Relaxed point defects in Cu2Ga2TeS3 (C2)

Each is one defect in a periodic cell, named by the atoms that it adds and removes. Nearby atoms may have rearranged, and its site needn't be the most stable one. Unless it was free, the lattice is the bulk crystal's, which may come from another functional.

S in place of one Ga atom (Cu12Ga11S19Te6, charge +1), loosely relaxed in r2SCAN:
48
Lattice="3.6237 -8.2232 4.9437 3.6237 8.2232 4.9437 -4.8949 0 9.8794" pbc="T T T"
S 1.191 -3.96 3.654
S 1.269 1.27 3.849
Cu -0.422 -0.114 4.248
Te 3.583 4.122 4.89
Te 3.654 -6.688 5.12
Cu 1.548 -2.638 5.516
Cu 1.615 2.632 5.604
S -0.076 -1.217 6.226
Ga 4.232 5.681 6.827
Ga 4.266 0.213 6.922
S 3.862 -4.912 6.99
S 2.142 -3.828 7.353
S 2.421 1.513 7.437
S 2.398 6.964 7.392
Ga 0.572 0.231 7.937
Ga 0.555 5.685 7.881
Ga 0.409 -5.308 7.954
S 4.868 -1.235 8.635
S -1.215 1.543 8.614
S -1.324 -3.977 8.664
Cu 3.175 -2.752 9.146
Cu 3.208 2.733 9.198
Cu -2.864 0.052 9.28
Te 1.215 -6.819 9.85
Te 1.167 -1.355 9.872
Te 1.215 4.185 9.893
Cu 5.291 0.016 10.549
Cu -0.855 -2.776 10.565
Cu -0.729 2.707 10.567
S -2.179 4.361 10.966
S 3.61 -3.993 11.095
S -2.466 -1.25 11.149
S 3.588 1.511 11.112
Ga 1.798 -5.251 11.808
Ga 1.811 0.2 11.813
Ga 1.753 5.74 11.894
S -0.032 -3.959 12.351
S -0.022 1.469 12.369
S -0.034 7.105 12.421
Ga -1.837 5.703 12.797
Ga -1.869 -5.249 12.903
Ga -1.862 0.161 12.904
S 2.437 -1.187 13.547
Cu 0.822 -2.718 14.109
Cu 0.703 2.686 14.184
Te -1.199 -1.385 14.854
Cu 2.822 0.012 15.505
S 1.174 1.508 16.127

Te in place of one Cu atom (Cu11Ga12S18Te7, charge +3), loosely relaxed in r2SCAN:
48
Lattice="3.6237 -8.2232 4.9437 3.6237 8.2232 4.9437 -4.8949 0 9.8794" pbc="T T T"
S 1.582 1.949 3.315
S 1.184 -3.963 3.66
Te 0.239 0.309 4.701
Te 3.451 -1.27 4.862
Te 3.608 4.101 4.951
Cu 1.51 -2.777 5.633
Cu 1.621 2.538 5.58
Ga 4.165 -5.014 6.593
S -0.102 -1.406 6.589
Ga 4.253 0.174 6.876
Ga 4.184 5.702 6.897
S 2.308 6.944 7.303
S 2.365 -3.905 7.432
S 2.434 1.488 7.466
Ga 0.574 -5.276 7.873
Ga 0.524 5.684 7.897
Ga 0.577 0.255 8.153
S 4.753 -1.246 8.633
S -1.253 -4.077 8.716
S -1.277 1.526 8.692
Cu -2.909 0.022 9.186
Cu 3.183 2.758 9.195
Cu 3.163 -2.779 9.261
Te 1.199 -6.865 9.929
Te 1.167 4.151 9.875
Te 1.201 -1.355 10.007
Cu -0.856 -2.744 10.547
Cu 5.21 -0.016 10.532
Cu -0.895 2.832 10.572
S 3.619 -4.046 11.115
S -2.515 -1.256 11.058
S 3.626 1.541 11.097
Ga 1.808 -5.253 11.904
Ga 1.862 0.267 11.858
Ga 1.627 5.546 11.961
S -0.065 -3.971 12.314
S 0.018 1.574 12.291
S -0.111 6.946 12.438
Ga -1.764 0.225 12.652
Ga -1.925 -5.269 12.805
Ga -1.99 5.685 12.882
S 2.38 -1.202 13.568
Cu 0.653 -2.645 14.016
Cu 0.716 2.668 14.168
Te -1.311 -6.8 14.766
Cu 2.797 -0.128 15.544
S 1.127 -3.791 15.93
S 1.181 1.441 16.036

Te in place of one Cu atom (Cu11Ga12S18Te7, charge +1), loosely relaxed in r2SCAN:
48
Lattice="3.6237 -8.2232 4.9437 3.6237 8.2232 4.9437 -4.8949 0 9.8794" pbc="T T T"
S 1.483 1.743 3.568
S 1.219 -4.037 3.689
Te 0.166 -0.48 4.106
Te 3.542 -1.286 4.903
Te 3.671 4.261 5.016
Cu 1.664 -2.915 5.625
Cu 1.661 2.832 5.609
S 0.013 -1.535 6.595
Ga 4.244 -5.161 6.779
Ga 4.194 0.23 6.891
Ga 4.337 5.852 7.029
S 2.123 6.981 7.191
S 2.343 1.524 7.373
S 2.43 -3.975 7.471
Ga 0.546 -5.245 7.952
Ga 0.541 0.257 8.038
Ga 0.356 5.723 7.959
S 4.771 -1.213 8.611
S -1.27 1.543 8.633
S -1.283 -4.029 8.698
Cu 3.155 2.727 9.139
Cu 3.181 -2.744 9.239
Cu -2.864 -0.006 9.161
Te 1.131 -6.807 9.889
Te 1.202 -1.309 9.949
Te 1.183 4.204 9.851
Cu 5.137 0.115 10.45
Cu -0.838 2.806 10.522
Cu -0.797 -2.786 10.556
S -2.371 -1.199 11.048
S 3.556 1.612 11.12
S 3.552 -3.968 11.152
Ga 1.755 -5.268 11.82
Ga 1.817 0.288 11.847
Ga 1.652 5.6 11.951
S 0.016 1.629 12.314
S -0.076 -3.977 12.366
S -0.088 7.018 12.354
Ga -1.711 0.245 12.723
Ga -1.897 -5.305 12.844
Ga -1.916 5.736 12.908
S 2.255 -1.17 13.608
Cu 0.667 -2.741 14.132
Cu 0.687 2.727 14.196
Te -1.258 -6.825 14.815
Cu 2.748 0.006 15.508
S 1.16 -3.883 16.055
S 1.103 1.482 16.076

Te in place of one Cu atom (Cu11Ga12S18Te7, charge +2, atomic moments summing to 0.8 μB), loosely relaxed in r2SCAN:
48
Lattice="3.6237 -8.2232 4.9437 3.6237 8.2232 4.9437 -4.8949 0 9.8794" pbc="T T T"
S 1.605 1.969 3.325
S 1.186 -3.952 3.653
Te 0.281 0.335 4.749
Te 3.455 -1.258 4.869
Te 3.603 4.129 4.961
Cu 1.525 -2.803 5.63
Cu 1.601 2.58 5.636
Ga 4.179 -5.044 6.589
S -0.078 -1.427 6.598
Ga 4.254 0.181 6.881
Ga 4.15 5.738 6.903
S 2.267 6.966 7.317
S 2.384 -3.923 7.427
S 2.45 1.493 7.496
Ga 0.587 -5.281 7.869
Ga 0.507 5.688 7.904
Ga 0.585 0.25 8.15
S 4.771 -1.261 8.61
S -1.243 -4.09 8.703
S -1.277 1.514 8.668
Cu -2.908 0.007 9.184
Cu 3.21 2.757 9.223
Cu 3.163 -2.774 9.252
Te 1.213 -6.876 9.918
Te 1.177 4.151 9.86
Te 1.194 -1.358 10.007
Cu -0.879 -2.745 10.543
Cu 5.202 -0.03 10.504
Cu -0.879 2.822 10.536
S 3.589 -4.036 11.129
S -2.529 -1.245 11.074
S 3.625 1.521 11.115
Ga 1.786 -5.26 11.892
Ga 1.845 0.262 11.858
Ga 1.646 5.539 11.947
S -0.081 -3.971 12.309
S 0.016 1.578 12.282
S -0.091 6.943 12.415
Ga -1.772 0.243 12.656
Ga -1.932 -5.265 12.809
Ga -1.968 5.68 12.863
S 2.357 -1.202 13.575
Cu 0.643 -2.658 14.021
Cu 0.699 2.678 14.164
Te -1.318 -6.814 14.754
Cu 2.79 -0.114 15.539
S 1.135 -3.812 15.927
S 1.171 1.45 16.037

Te in place of one Ga atom (Cu12Ga11S18Te7, charge +1), loosely relaxed in r2SCAN:
48
Lattice="3.6237 -8.2232 4.9437 3.6237 8.2232 4.9437 -4.8949 0 9.8794" pbc="T T T"
S 1.193 -3.969 3.638
S 1.284 1.194 3.884
Cu -0.49 -0.143 4.231
Te 3.571 4.127 4.892
Te 3.671 -6.728 5.049
Cu 1.498 -2.626 5.47
Cu 1.612 2.639 5.643
S -0.107 -1.183 6.221
Ga 4.225 5.672 6.837
Ga 4.249 0.218 6.896
Te 4.267 -4.924 7.321
S 1.991 -3.741 7.361
S 2.39 6.965 7.356
S 2.426 1.508 7.451
Ga 0.569 0.231 7.936
Ga 0.557 5.681 7.887
Ga 0.379 -5.25 7.95
S 4.855 -1.219 8.629
S -1.213 1.543 8.624
Cu 3.187 -2.773 9.129
Cu 3.219 2.732 9.208
Cu -2.868 0.058 9.255
Te 1.206 -6.791 9.826
Te 1.175 -1.332 9.887
Te 1.225 4.186 9.882
Cu -0.838 -2.773 10.546
Cu 5.273 0.043 10.542
Cu -0.721 2.703 10.559
S -2.202 4.366 10.995
S 3.599 -3.997 11.098
S -2.473 -1.271 11.118
S 3.577 1.525 11.133
Ga 1.799 -5.272 11.812
Ga 1.806 0.213 11.824
Ga 1.757 5.727 11.877
S -0.031 -3.974 12.331
S -0.046 1.47 12.359
S -0.018 7.114 12.383
Ga -1.803 5.775 12.843
Ga -1.874 -5.246 12.875
Ga -1.809 0.085 12.872
S 2.429 -1.2 13.554
S 2.239 4.253 13.615
Cu 0.823 -2.736 14.059
Cu 0.67 2.664 14.185
Te -1.208 -1.406 14.853
Cu 2.825 0.023 15.482
S 1.168 1.497 16.108

Cu in place of one S atom (Cu13Ga12S17Te6, charge +1), loosely relaxed in r2SCAN:
48
Lattice="3.6237 -8.2232 4.9437 3.6237 8.2232 4.9437 -4.8949 0 9.8794" pbc="T T T"
S 1.19 1.502 3.685
Cu -0.475 0.01 4.258
Te 3.653 -6.733 5.048
Te 3.596 -1.431 4.991
Cu 1.36 -2.596 5.341
Cu 1.636 2.666 5.606
S -0.114 -1.198 6.204
S 0.013 4.189 6.244
Ga 4.218 5.665 6.846
Ga 4.242 0.225 6.879
Ga 4.151 -5.055 7.025
Cu 2.409 -3.444 7.419
S 2.401 1.495 7.409
S 2.403 6.97 7.412
Ga 0.656 -5.051 7.78
Ga 0.562 0.22 7.934
Ga 0.582 5.671 7.97
S -1.302 -3.991 8.625
S 4.916 -1.19 8.609
S -1.25 1.487 8.629
S 4.788 4.184 8.574
Cu -2.911 0.003 9.241
Cu 3.167 2.657 9.214
Cu 3.439 -2.566 9.503
Te 1.159 -6.729 9.758
Te 1.196 -1.422 9.829
Te 1.183 4.113 9.919
Cu -0.863 -2.803 10.541
Cu 5.282 0.005 10.564
Cu -0.817 2.68 10.59
S -2.478 -1.27 11.125
S 3.613 1.495 11.133
Ga 1.77 -5.311 11.81
Ga 1.839 0.169 11.821
Ga 1.732 5.694 11.876
S -0.049 -3.988 12.348
S -0.044 7.072 12.348
S -0.049 1.413 12.35
Ga -1.825 5.7 12.823
Ga -1.865 -5.314 12.885
Ga -1.938 0.168 12.876
S 2.381 -1.267 13.572
Cu 0.722 2.678 14.107
Cu 0.761 -2.799 14.155
Te -1.272 4.117 14.77
Cu 2.827 0.006 15.453
S 1.21 -3.984 16.071
S 1.162 1.487 16.063

Cu in place of one S atom (Cu13Ga12S17Te6, charge -1), loosely relaxed in r2SCAN:
48
Lattice="3.6237 -8.2232 4.9437 3.6237 8.2232 4.9437 -4.8949 0 9.8794" pbc="T T T"
S 1.255 1.439 3.734
Cu -0.546 0.102 4.207
Te 3.459 -1.569 5.13
Te 3.677 -6.543 5.211
Cu 1.024 -2.981 5.553
Cu 1.652 2.678 5.631
S -0.216 -1.138 6.134
S 0.026 4.186 6.3
Ga 4.225 5.668 6.821
Ga 4.249 0.16 6.921
Cu 2.422 -3.414 7.349
Ga 0.527 -4.806 7.448
Ga 4.301 -4.812 7.371
S 2.4 1.464 7.415
S 2.404 6.97 7.411
Ga 0.549 0.162 7.905
Ga 0.577 5.67 7.991
S 4.779 4.178 8.503
S -1.226 1.485 8.621
S 5 -1.143 8.691
Cu 3.709 -2.977 9.238
Cu 3.153 2.677 9.2
Cu -2.959 0.103 9.318
Te 1.14 -6.543 9.604
Te 1.334 -1.552 9.704
Te 1.186 4.14 9.951
Cu -0.802 -2.788 10.512
Cu 5.354 0.101 10.615
Cu -0.777 2.625 10.618
S -2.458 -1.277 11.129
S 3.553 1.436 11.092
S -2.298 4.272 11.149
Ga 1.834 0.064 11.742
Ga 1.769 -5.331 11.771
Ga 1.677 5.774 11.901
S -0.044 -3.994 12.349
S -0.046 1.299 12.356
S -0.048 7.2 12.352
Ga -1.778 5.778 12.805
Ga -1.851 -5.335 12.921
Ga -1.924 0.061 12.963
S 2.216 4.27 13.55
S 2.364 -1.278 13.573
Cu 0.692 2.627 14.089
Cu 0.701 -2.786 14.189
Te -1.275 4.139 14.742
Cu 2.873 0.104 15.378
S 1.133 1.478 16.079

Cu in place of one S atom (Cu13Ga12S17Te6, charge -3), loosely relaxed in r2SCAN:
48
Lattice="3.6237 -8.2232 4.9437 3.6237 8.2232 4.9437 -4.8949 0 9.8794" pbc="T T T"
Ga 0.809 -1.94 2.53
Ga 1.945 0.292 3.502
S 1.2 -4.015 3.624
Cu -0.338 -0.373 4.059
Te 3.743 -6.678 5.148
Cu 1.625 -2.739 5.491
Cu 1.74 2.901 5.602
S -0.101 -1.258 6.209
Ga 4.264 0.138 6.785
S 2.108 6.918 7.207
S 2.194 -3.862 7.325
S 2.401 1.486 7.3
Ga 4.349 -5.151 7.591
Ga 0.526 -5.211 7.87
Ga 0.552 0.208 7.899
Ga 0.418 5.644 7.875
S -1.303 -4.004 8.636
S 4.84 -1.218 8.57
S -1.217 1.517 8.625
Cu 3.196 -2.793 9.077
Cu 3.136 2.738 9.115
Cu -2.909 0.008 9.255
Te 1.361 -6.891 9.706
Te 1.232 -1.319 9.852
Te 1.131 4.133 9.852
Cu 5.311 0.096 10.412
Cu -0.803 -2.755 10.529
Cu -0.889 2.742 10.812
S 3.535 -4.03 11.063
S -2.358 -1.201 11.11
S 3.636 1.561 11.055
Ga 1.792 -5.385 11.766
Ga 1.845 0.297 11.777
Ga 1.752 5.673 11.847
S -0.028 -4.069 12.263
S -0.014 7.073 12.326
S 0.005 1.395 12.378
Ga -1.837 5.724 12.81
Ga -1.861 -5.35 12.957
Cu -1.872 2.374 13.365
S 2.338 -1.209 13.522
Cu 0.743 -2.804 14.018
Cu 0.628 2.706 14.133
Te -1.241 -1.36 14.722
Te -1.181 4.379 14.896
Cu 2.878 0.032 15.423
S 1.176 -3.848 16.016
S 1.187 1.497 16.074

Cu in place of one S atom (Cu13Ga12S17Te6, charge -2, atomic moments summing to 0.7 μB), loosely relaxed in r2SCAN:
48
Lattice="3.6237 -8.2232 4.9437 3.6237 8.2232 4.9437 -4.8949 0 9.8794" pbc="T T T"
Ga 0.717 -2.068 2.377
Ga 1.809 0.22 3.503
S 1.219 -3.98 3.687
Cu -0.383 -0.452 4.1
Cu 1.723 -2.805 5.646
Cu 1.763 2.95 5.751
S -0.034 -1.332 6.224
Ga 4.261 0.159 6.789
Ga 4.523 -5.279 7.202
S 2.099 6.931 7.229
S 2.409 1.483 7.345
S 2.443 -3.986 7.419
Ga 0.616 -5.237 7.9
Ga 0.548 0.202 7.894
Ga 0.393 5.652 7.885
S -1.232 -4.017 8.647
S 4.845 -1.189 8.579
S -1.217 1.517 8.616
Cu 3.169 2.751 9.12
Cu 3.188 -2.709 9.155
Cu -2.871 -0.012 9.232
Te 1.365 -6.918 9.751
Te 1.152 4.145 9.845
Te 1.199 -1.298 9.874
Cu 5.25 0.105 10.449
Cu -0.844 -2.722 10.542
Cu -0.869 2.808 10.767
S 3.532 -4.015 11.074
S -2.4 -1.168 11.145
S 3.613 1.588 11.084
Ga 1.786 -5.375 11.772
Ga 1.793 0.339 11.805
Ga 1.782 5.647 11.863
S -0.035 -4.043 12.259
S 0.004 7.046 12.326
S -0.08 1.445 12.367
Ga -1.856 5.753 12.802
Ga -1.882 -5.307 12.901
Cu -1.992 2.324 13.392
S 2.327 -1.168 13.517
Cu 0.702 -2.715 13.968
Cu 0.64 2.719 14.103
Te -1.28 -1.31 14.715
Te -1.183 -6.739 14.919
Te -1.187 4.365 14.875
Cu 2.865 0.032 15.445
S 1.182 -3.776 15.939
S 1.174 1.51 16.055

Cu in place of one Te atom (Cu13Ga12S18Te5, charge +1), relaxed in r2SCAN:
48
Lattice="3.6237 -8.2232 4.9437 3.6237 8.2232 4.9437 -4.8949 0 9.8794" pbc="T T T"
S 1.207 1.553 3.592
S 1.244 -3.984 3.741
Cu -0.387 0.055 4.269
Cu 1.599 -2.708 5.648
Cu 1.581 2.732 5.587
S -0.042 -1.19 6.198
Ga 4.171 -5.377 6.653
Ga 4.214 0.269 6.891
Ga 4.278 5.654 6.916
S 2.436 -3.978 7.365
S 2.35 1.543 7.417
S 2.47 7.036 7.413
Ga 0.579 -5.226 7.923
Ga 0.574 5.742 7.919
Ga 0.52 0.234 7.952
S -1.238 -3.943 8.622
S 4.861 -1.171 8.636
S -1.317 1.534 8.66
Cu 3.209 -2.742 9.159
Cu -2.864 -0.087 9.172
Cu 3.19 2.75 9.198
Te 1.179 -6.791 9.88
Te 1.176 -1.35 9.877
Te 1.183 4.193 9.877
Cu -0.862 -2.737 10.598
Cu 5.22 -0.09 10.59
Cu -0.826 2.756 10.569
S 3.59 -3.941 11.137
S -2.514 -1.168 11.124
S 3.67 1.526 11.105
Ga 1.774 -5.222 11.838
Ga 1.831 0.227 11.807
Ga 1.782 5.741 11.839
S 0.005 1.541 12.348
S -0.111 7.037 12.348
S -0.087 -3.974 12.393
Ga -1.921 5.656 12.847
Ga -1.864 0.271 12.867
Ga -1.813 -5.38 13.104
S 2.398 -1.192 13.563
Cu 0.758 -2.711 14.113
Cu 0.773 2.731 14.177
Cu -1.268 -6.996 14.819
Te -1.268 -1.304 14.815
Te -1.27 4.134 14.82
Cu 2.74 0.056 15.493
S 1.119 -3.981 16.019
S 1.144 1.549 16.169

Cu in place of one Te atom (Cu13Ga12S18Te5, charge -1), relaxed in r2SCAN:
48
Lattice="3.6237 -8.2232 4.9437 3.6237 8.2232 4.9437 -4.8949 0 9.8794" pbc="T T T"
S 1.247 -3.982 3.678
S 1.273 1.521 3.852
Cu -0.408 0.027 4.271
Cu 1.583 -2.772 5.638
Cu 1.639 2.791 5.724
S -0.023 -1.203 6.208
Ga 4.242 -5.635 6.743
Ga 4.237 0.258 6.824
Ga 4.279 5.698 6.937
S 2.463 -4.015 7.37
S 2.44 7.075 7.389
S 2.399 1.531 7.475
Ga 0.608 -5.19 7.931
Ga 0.573 5.768 7.9
Ga 0.542 0.243 7.951
S -1.24 -3.925 8.623
S 4.846 -1.147 8.613
S -1.288 1.561 8.632
Cu 3.21 -2.742 9.138
Cu -2.84 -0.019 9.203
Cu 3.204 2.792 9.22
Te 1.18 -6.781 9.882
Te 1.176 -1.349 9.877
Te 1.183 4.225 9.875
Cu -0.862 -2.737 10.62
Cu 5.198 -0.026 10.556
Cu -0.843 2.802 10.55
S 3.591 -3.923 11.134
S -2.501 -1.146 11.146
S 3.643 1.553 11.132
Ga 1.745 -5.186 11.832
Ga 1.809 0.238 11.808
Ga 1.786 5.767 11.855
S -0.046 1.528 12.288
S -0.115 -4.012 12.389
S -0.079 7.075 12.374
Ga -1.924 5.705 12.821
Ga -1.888 0.259 12.933
Ga -1.883 -5.64 13.016
S 2.38 -1.204 13.552
Cu 0.713 2.789 14.038
Cu 0.775 -2.773 14.122
Cu -1.266 -6.927 14.821
Te -1.268 -1.374 14.815
Te -1.269 4.206 14.817
Cu 2.76 0.027 15.495
S 1.079 1.52 15.911
S 1.112 -3.974 16.083

Cu in place of one Te atom (Cu13Ga12S18Te5, charge -3), loosely relaxed in r2SCAN:
48
Lattice="3.6237 -8.2232 4.9437 3.6237 8.2232 4.9437 -4.8949 0 9.8794" pbc="T T T"
S 1.263 -3.988 3.685
S 1.228 1.445 3.889
Cu -0.427 -0.135 4.245
Te 3.653 -1.371 4.991
Te 3.615 4.166 4.954
Cu 1.645 -2.875 5.664
Cu 1.605 2.743 5.765
S -0.036 -1.405 6.116
Ga 3.995 -5.746 6.841
Ga 4.396 0.25 6.864
Ga 4.232 5.66 6.966
S 2.4 7.05 7.296
S 2.694 1.556 7.431
S 2.449 -4.012 7.487
Ga 0.296 0.773 7.575
Ga 0.571 5.715 7.857
Ga 0.578 -5.206 8.012
S -1.268 -3.947 8.625
S 4.969 -1.061 8.72
S -2.164 1.739 9.05
Cu 3.194 -2.591 9.212
Cu -2.805 -0.408 9.17
Cu 3.257 2.748 9.27
Te 1.137 -1.116 9.667
Te 1.095 4.053 9.796
Te 1.246 -6.806 9.932
Cu -0.791 -2.586 10.491
Cu 5.694 0.54 10.48
Cu -0.972 2.812 10.675
S 3.507 -3.975 11.149
S -2.529 -1.207 11.222
S 3.699 1.567 11.2
Ga 1.823 0.19 11.728
Ga 1.818 5.603 11.726
Ga 1.643 -5.271 12.007
S -0.157 -3.888 12.275
S -0.044 1.501 12.325
S -0.047 6.9 12.28
Ga -1.955 5.681 12.865
Ga -1.874 -5.573 12.998
Ga -1.885 0.245 12.972
S 2.385 -1.247 13.512
Cu 0.744 -2.792 14.106
Cu 0.716 2.749 14.088
Cu -0.717 -6.678 14.64
Cu 2.863 -0.059 15.426
S 1.237 1.475 15.901
S 0.985 -3.938 16.162

Cu in place of one Te atom (Cu13Ga12S18Te5, charge -2, atomic moments summing to 0.7 μB), loosely relaxed in r2SCAN:
48
Lattice="3.6237 -8.2232 4.9437 3.6237 8.2232 4.9437 -4.8949 0 9.8794" pbc="T T T"
S 1.222 -4.001 3.694
S 1.234 1.479 3.871
Cu -0.426 -0.089 4.231
Te 3.632 -1.365 4.964
Te 3.607 4.162 4.951
Cu 1.626 -2.849 5.653
Cu 1.591 2.753 5.76
S -0.038 -1.347 6.133
Ga 4.127 -5.665 6.795
Ga 4.294 0.236 6.86
Ga 4.224 5.673 6.959
S 2.413 7.091 7.282
S 2.463 -4.01 7.448
S 2.516 1.514 7.457
Ga 0.383 0.405 7.821
Ga 0.581 5.765 7.86
Ga 0.6 -5.208 7.981
S -1.256 -3.953 8.621
S 4.93 -1.066 8.702
S -1.941 1.689 8.919
Cu 3.239 -2.674 9.199
Cu -2.785 -0.411 9.167
Cu 3.221 2.732 9.245
Te 1.167 -1.261 9.797
Te 1.12 4.109 9.794
Te 1.224 -6.794 9.933
Cu 5.691 0.585 10.294
Cu -0.847 -2.652 10.545
Cu -0.94 2.83 10.638
S 3.51 -3.979 11.18
S -2.527 -1.191 11.218
S 3.72 1.561 11.168
Ga 1.845 0.23 11.767
Ga 1.801 5.629 11.758
Ga 1.594 -5.194 11.951
S -0.22 -3.916 12.349
S -0.036 1.523 12.302
S -0.057 6.938 12.285
Ga -1.953 5.705 12.866
Ga -1.884 0.271 12.962
Ga -1.946 -5.646 13.059
S 2.383 -1.217 13.528
Cu 0.753 -2.764 14.108
Cu 0.71 2.757 14.083
Cu -0.588 -6.674 14.617
Cu 2.809 -0.006 15.455
S 1.143 1.485 15.935
S 1.034 -3.912 16.141

Cu in place of one Ga atom (Cu13Ga11S18Te6, charge -2), loosely relaxed in r2SCAN:
48
Lattice="3.6237 -8.2232 4.9437 3.6237 8.2232 4.9437 -4.8949 0 9.8794" pbc="T T T"
S 1.219 -3.957 3.66
S 1.183 1.515 3.695
Cu -0.414 -0.016 4.253
Te 3.595 4.169 4.923
Te 3.654 -6.733 5.026
Cu 1.593 -2.751 5.62
Cu 1.613 2.681 5.619
S -0.048 -1.215 6.207
Ga 4.251 0.186 6.899
Ga 4.247 5.708 6.87
Cu 4.273 -5.189 7
S 2.381 -3.961 7.38
S 2.424 1.51 7.43
S 2.401 7.01 7.397
Ga 0.602 -5.184 7.918
Ga 0.565 0.227 7.932
Ga 0.572 5.709 7.913
S -1.276 -3.967 8.635
S 4.837 -1.25 8.625
S -1.233 1.521 8.634
Cu 3.185 -2.799 9.159
Cu -2.93 0.04 9.221
Cu 3.22 2.735 9.214
Te 1.176 -6.8 9.862
Te 1.191 -1.33 9.887
Te 1.199 4.159 9.873
Cu 5.28 0.024 10.52
Cu -0.84 -2.74 10.562
Cu -0.84 2.763 10.583
S 3.597 -3.98 11.137
S -2.473 -1.209 11.146
S 3.602 1.519 11.159
Ga 1.785 -5.266 11.834
Ga 1.786 0.251 11.838
Ga 1.782 5.714 11.849
S -0.046 -3.966 12.344
S -0.067 1.515 12.359
S -0.031 7.022 12.368
Ga -1.887 5.678 12.77
Ga -1.86 -5.325 12.918
Ga -1.957 0.26 12.93
S 2.396 -1.217 13.557
Cu 0.783 -2.765 14.149
Cu 0.705 2.734 14.151
Te -1.257 -1.355 14.816
Cu 2.796 -0.005 15.51
S 1.145 -3.964 16.067
S 1.136 1.505 16.068

Cu in place of one Ga atom (Cu13Ga11S18Te6, charge -1, atomic moments summing to 0.8 μB), loosely relaxed in r2SCAN:
48
Lattice="3.6237 -8.2232 4.9437 3.6237 8.2232 4.9437 -4.8949 0 9.8794" pbc="T T T"
S 1.206 -3.957 3.676
S 1.194 1.503 3.691
Cu -0.413 -0.011 4.248
Te 3.65 -6.713 5.067
Cu 1.581 -2.725 5.623
Cu 1.615 2.693 5.612
S -0.054 -1.211 6.2
Ga 4.245 0.191 6.902
Ga 4.253 5.701 6.875
Cu 4.277 -5.151 7.035
S 2.362 -3.983 7.339
S 2.413 1.509 7.427
S 2.408 7.001 7.398
Ga 0.571 -5.221 7.912
Ga 0.564 0.222 7.928
Ga 0.572 5.708 7.909
S -1.273 -3.969 8.63
S 4.846 -1.243 8.635
S -1.238 1.52 8.635
Cu 3.182 -2.813 9.108
Cu -2.933 0.039 9.243
Cu 3.201 2.736 9.208
Te 1.178 -6.805 9.864
Te 1.195 -1.354 9.867
Te 1.194 4.169 9.88
Cu 5.29 0.029 10.528
Cu -0.838 -2.745 10.558
Cu -0.837 2.767 10.569
S 3.594 -3.976 11.123
S -2.464 -1.211 11.15
S 3.589 1.506 11.139
Ga 1.785 -5.261 11.829
Ga 1.788 0.223 11.83
Ga 1.778 5.722 11.852
S -0.051 1.516 12.341
S -0.047 -3.964 12.356
S -0.041 7.041 12.386
Ga -1.874 5.67 12.797
Ga -1.872 -5.296 12.923
Ga -1.93 0.263 12.92
S 2.398 -1.218 13.559
Cu 0.776 -2.754 14.149
Cu 0.726 2.708 14.15
Te -1.258 -1.347 14.81
Te -1.279 4.151 14.807
Cu 2.793 -0.005 15.511
S 1.155 -3.953 16.065
S 1.143 1.506 16.1

Ga in place of one S atom (Cu12Ga13S17Te6, charge +1), loosely relaxed in r2SCAN:
48
Lattice="3.6237 -8.2232 4.9437 3.6237 8.2232 4.9437 -4.8949 0 9.8794" pbc="T T T"
S 1.179 -4.004 3.651
S 1.266 1.452 3.728
Cu -0.479 0.038 4.221
Te 3.59 4.127 4.905
Te 3.621 -1.486 5.043
Te 3.645 -6.664 5.125
Cu 1.384 -2.632 5.471
Cu 1.614 2.692 5.641
S -0.164 -1.159 6.168
Ga 4.254 0.215 6.91
Ga 4.208 5.662 6.856
Ga 4.454 -5.065 7.103
Ga 2.416 -3.702 7.417
S 2.399 1.487 7.41
S 2.403 6.979 7.412
Ga 0.358 -5.049 7.691
Ga 0.543 0.218 7.903
Ga 0.591 5.669 7.964
S -1.249 1.505 8.611
S 4.96 -1.155 8.65
Cu 3.189 2.682 9.18
Cu -2.932 0.052 9.266
Cu 3.4 -2.602 9.376
Te 1.176 -6.652 9.679
Te 1.165 -1.469 9.78
Te 1.217 4.123 9.905
Cu -0.889 -2.808 10.548
Cu 5.289 0.039 10.601
Cu -0.741 2.631 10.577
S -2.495 -1.268 11.128
S 3.539 1.448 11.09
S -2.256 4.266 11.125
S 3.623 -3.998 11.171
Ga 1.768 -5.292 11.787
Ga 1.811 0.104 11.797
Ga 1.682 5.738 11.853
S -0.047 -3.979 12.347
S -0.047 7.15 12.345
S -0.049 1.362 12.352
Ga -1.779 5.744 12.843
Ga -1.86 -5.293 12.907
Ga -1.907 0.101 12.901
S 2.399 -1.263 13.572
S 2.167 4.261 13.569
Cu 0.787 -2.803 14.146
Cu 0.649 2.628 14.124
Cu 2.853 0.067 15.423
S 1.157 1.502 16.087

Ga in place of one S atom (Cu12Ga13S17Te6, charge +3), relaxed in r2SCAN:
48
Lattice="3.6237 -8.2232 4.9437 3.6237 8.2232 4.9437 -4.8949 0 9.8794" pbc="T T T"
S 1.228 1.455 3.697
Cu -0.477 0 4.229
Te 3.586 4.113 4.891
Te 3.641 -6.737 5.048
Te 3.639 -1.457 4.978
Cu 1.408 -2.578 5.364
Cu 1.615 2.661 5.609
S -0.13 -1.196 6.17
Ga 4.21 5.653 6.848
Ga 4.246 0.217 6.867
Ga 4.427 -5.159 6.982
Ga 2.4 -3.647 7.386
S 2.392 1.482 7.389
S 2.392 6.965 7.393
Ga 0.37 -5.156 7.792
Ga 0.543 0.213 7.908
Ga 0.566 5.664 7.928
S 4.915 -1.186 8.607
S -1.267 1.488 8.613
S 4.784 4.188 8.594
Cu -2.922 0.004 9.226
Cu 3.166 2.651 9.176
Cu 3.368 -2.571 9.411
Te 1.159 -6.741 9.73
Te 1.139 -1.453 9.801
Te 1.201 4.113 9.874
Cu -0.89 -2.824 10.54
Cu -0.747 2.648 10.548
Cu 5.27 0.007 10.555
S 3.618 -4.027 11.127
S -2.494 -1.282 11.092
S 3.559 1.452 11.086
S -2.29 4.244 11.071
Ga 1.766 -5.309 11.792
Ga 1.803 0.116 11.806
Ga 1.7 5.702 11.835
S -0.059 -4 12.328
S -0.061 1.387 12.332
S -0.053 7.092 12.329
Ga -1.922 0.11 12.847
Ga -1.815 5.708 12.817
Ga -1.879 -5.315 12.865
S 2.375 -1.274 13.564
S 2.183 4.24 13.582
Cu 0.771 -2.822 14.118
Cu 0.637 2.646 14.109
Cu 2.82 0.004 15.431
S 1.163 1.485 16.04
